Relaxed surfaces of CuGa5Te8 (C2)

Miller indices refer to the conventional cell with roughly a = 8.4 Å, b = 11.8 Å, c = 8.4 Å, beta = 90.0°. A slab's termination, or an adsorbate's site, needn't be the most stable one. Unless it was free, the lattice is the bulk crystal's, which may come from another functional.

A (31-1) slab (6 Cu, 30 Ga and 48 Te atoms), relaxed in r2SCAN+rVV10 with the first 23 atoms held:
84
Lattice="11.0826 0 0 0.0649 14.4851 0 0 0 31.3092" pbc="T T F"
Te 9.469 10.685 13.732
Te 9.494 3.481 13.811
Te 2.357 2.48 14.502
Te 2.504 9.734 14.542
Ga 1.553 7.333 14.727
Ga 1.719 14.369 14.671
Te 6.48 8.444 14.906
Te 6.525 1.21 14.977
Ga 5.545 13.248 15.253
Ga 5.634 6.035 15.441
Te 10.176 7.245 15.532
Te 10.213 0.085 15.592
Cu 9.525 4.814 15.995
Ga 9.561 12.051 15.994
Te 3.116 5.849 16.324
Te 3.207 13.131 16.403
Te 7.235 4.898 17.134
Te 7.152 12.129 17.094
Ga 6.283 2.497 17.319
Ga 6.45 9.534 17.263
Te 0.127 3.609 17.498
Te 0.237 10.86 17.569
Ga 10.275 8.413 17.845
Te 3.529 8.364 7.215
Te 6.886 0.09 7.841
Te 7.277 7.277 7.78
Ga 2.37 6.328 8.144
Te 4.09 4.349 8.278
Te 10.908 6.155 8.399
Cu 6.413 5.187 8.718
Te 3.667 12.095 8.881
Ga 6.134 12.409 8.884
Ga 3.323 9.595 9.519
Te 8.08 3.612 9.71
Te 8.063 10.887 9.756
Ga 3.163 2.735 10.006
Ga 7.046 8.392 10.065
Ga 7.152 1.208 10.151
Te 0.629 2.497 10.293
Te 0.752 9.742 10.385
Ga 11.046 7.228 10.749
Te 4.674 1.02 11.221
Cu 0.036 0.289 11.342
Te 4.731 8.275 11.253
Te 8.708 0.109 11.943
Te 8.686 7.335 11.942
Ga 8.026 4.747 12.073
Ga 7.949 12.144 12.129
Te 1.756 6.052 12.337
Te 1.82 13.253 12.302
Ga 0.739 3.626 12.69
Ga 0.904 10.846 12.82
Te 5.473 12.079 12.917
Te 5.486 4.906 12.96
Cu 4.789 9.649 13.401
Ga 4.773 2.417 13.464
Ga 10.37 1.207 18.047
Te 3.806 2.469 18.071
Te 3.95 9.768 18.193
Cu 3.081 0.069 18.52
Ga 3.213 7.243 18.582
Te 7.85 1.03 18.9
Te 7.918 8.223 18.977
Te 0.786 7.27 19.665
Te 0.874 0.098 19.778
Ga 0.025 4.658 19.91
Te 4.848 13.284 19.929
Ga 0.185 12.089 19.96
Te 4.916 6.133 20.202
Ga 3.872 3.695 20.374
Ga 4.001 10.887 20.693
Te 8.766 11.923 20.773
Te 8.74 4.971 20.932
Cu 7.446 9.799 20.862
Ga 8.087 2.503 21.131
Te 1.644 3.648 21.653
Te 1.622 10.788 21.66
Ga 5.237 0.024 22.08
Te 5.567 2.593 22.176
Ga 3.395 7.637 22.203
Te 5.527 9.681 22.4
Ga 8.398 13.612 22.643
Te 9.592 1.296 22.868
Te 6.255 13.197 24.031

A (31-1) slab (6 Cu, 30 Ga and 48 Te atoms), relaxed in r2SCAN+rVV10 with the first 23 atoms held:
84
Lattice="11.0826 0 0 0.0649 14.4851 0 0 0 31.3092" pbc="T T F"
Te 9.469 10.685 13.732
Te 9.494 3.481 13.811
Te 2.357 2.48 14.502
Te 2.504 9.734 14.542
Ga 1.553 7.333 14.727
Ga 1.719 14.369 14.671
Te 6.48 8.444 14.906
Te 6.525 1.21 14.977
Ga 5.545 13.248 15.253
Ga 5.634 6.035 15.441
Te 10.176 7.245 15.532
Te 10.213 0.085 15.592
Cu 9.525 4.814 15.995
Ga 9.561 12.051 15.994
Te 3.116 5.849 16.324
Te 3.207 13.131 16.403
Te 7.235 4.898 17.134
Te 7.152 12.129 17.094
Ga 6.283 2.497 17.319
Ga 6.45 9.534 17.263
Te 0.127 3.609 17.498
Te 0.237 10.86 17.569
Ga 10.275 8.413 17.845
Te 3.494 8.348 7.225
Te 7.109 7.295 7.749
Te 6.878 0.096 7.836
Te 4.087 4.222 8.13
Ga 2.429 6.25 8.142
Te 10.992 6.063 8.451
Cu 6.356 5.155 8.693
Te 3.664 12.085 8.857
Ga 6.131 12.412 8.879
Ga 3.312 9.596 9.529
Te 8.069 3.63 9.702
Te 8.055 10.884 9.751
Ga 3.163 2.717 9.97
Ga 7.024 8.391 10.05
Ga 7.158 1.219 10.143
Te 0.633 2.486 10.3
Te 0.744 9.743 10.383
Ga 11.067 7.227 10.755
Te 4.682 1.029 11.214
Cu 0.038 0.279 11.348
Te 4.721 8.278 11.26
Te 8.708 0.112 11.936
Te 8.684 7.332 11.908
Ga 8.028 4.744 12.07
Ga 7.951 12.144 12.127
Te 1.764 6.049 12.347
Te 1.827 13.248 12.302
Ga 0.74 3.624 12.692
Ga 0.903 10.846 12.822
Te 5.474 12.081 12.915
Te 5.49 4.907 12.961
Cu 4.791 9.654 13.406
Ga 4.774 2.418 13.464
Ga 10.367 1.21 18.047
Te 3.808 2.465 18.072
Te 3.951 9.772 18.197
Cu 3.086 0.067 18.522
Ga 3.211 7.246 18.576
Te 7.849 1.03 18.901
Te 7.918 8.223 18.976
Te 0.786 7.271 19.664
Te 0.875 0.094 19.773
Ga 0.029 4.66 19.907
Te 4.851 13.286 19.94
Ga 0.18 12.085 19.962
Te 4.928 6.132 20.182
Ga 3.878 3.7 20.37
Ga 4.005 10.889 20.701
Te 8.763 11.922 20.782
Te 8.744 4.976 20.93
Cu 7.446 9.794 20.864
Ga 8.089 2.508 21.128
Te 1.652 3.659 21.651
Te 1.622 10.788 21.663
Ga 5.251 0.028 22.09
Te 5.572 2.599 22.174
Ga 3.431 7.649 22.182
Te 5.528 9.688 22.412
Ga 8.412 13.62 22.646
Te 9.616 1.301 22.848
Te 6.28 13.233 24.055

A (133) slab (5 Cu, 25 Ga and 40 Te atoms), relaxed in r2SCAN+rVV10 with the first 27 atoms held:
70
Lattice="13.9122 0 0 4.9971 13.596 0 0 0 25.0468" pbc="T T F"
Te 4.527 5.993 10.625
Te 6.934 12.737 10.564
Ga 18.17 12.533 10.716
Ga 15.871 5.693 10.814
Te 5.102 2.121 11.123
Te 7.507 8.912 11.075
Ga 2.513 1.617 11.313
Cu 5.009 8.41 11.317
Te 10.492 11.437 11.53
Te 8.048 4.632 11.639
Te 8.857 0.538 11.955
Te 11.434 7.316 12.023
Ga 8.866 7.099 12.345
Ga 6.26 0.122 12.486
Te 12.132 3.19 12.825
Te 14.539 9.934 12.764
Ga 11.863 9.729 12.916
Ga 9.564 2.889 13.014
Te 15.112 6.108 13.275
Te 17.704 12.914 13.323
Cu 12.614 5.606 13.517
Ga 15.116 12.41 13.513
Te 4.185 8.634 13.73
Te 1.741 1.828 13.839
Te 5.127 4.513 14.223
Te 7.547 11.33 14.155
Ga 2.559 4.296 14.545
Te 4.401 3.381 7.055
Te 7.001 10.108 7.138
Te 7.741 6.107 7.601
Te 10.3 12.918 7.577
Ga 5.366 5.318 8.333
Ga 8.009 12.106 8.259
Te 11.013 8.737 8.419
Ga 5.78 1.747 8.547
Te 8.358 1.868 8.453
Te 13.883 11.476 8.608
Ga 8.45 8.518 8.657
Te 11.485 4.837 8.77
Ga 9.003 4.276 9.136
Cu 11.468 11.131 9.157
Te 11.896 0.607 9.268
Te 14.458 7.365 9.416
Te 1.241 3.325 9.774
Te 3.818 10.117 9.82
Ga 15.127 9.794 10.077
Ga 12.507 2.944 10.22
Ga 4.988 10.901 14.617
Te 5.848 0.271 15.06
Te 8.204 7.04 15.06
Cu 6.471 2.662 15.176
Ga 5.522 6.94 15.187
Ga 8.91 9.487 15.223
Ga 3.251 0.167 15.32
Te 8.855 3.337 15.538
Te 11.356 9.992 15.593
Te 11.846 5.962 15.966
Te 14.43 12.632 16.147
Ga 10.428 1.471 16.281
Te 14.828 8.599 16.611
Ga 16.168 10.772 16.819
Ga 13.312 4.178 16.857
Te 1.994 4.264 17.238
Ga 2.641 6.814 17.209
Cu 0.284 0.048 17.288
Te 4.71 11.225 17.252
Te 2.677 0.483 17.749
Te 12.513 1.839 17.693
Te 5.066 7.106 17.772
Ga 12.074 8.145 17.789
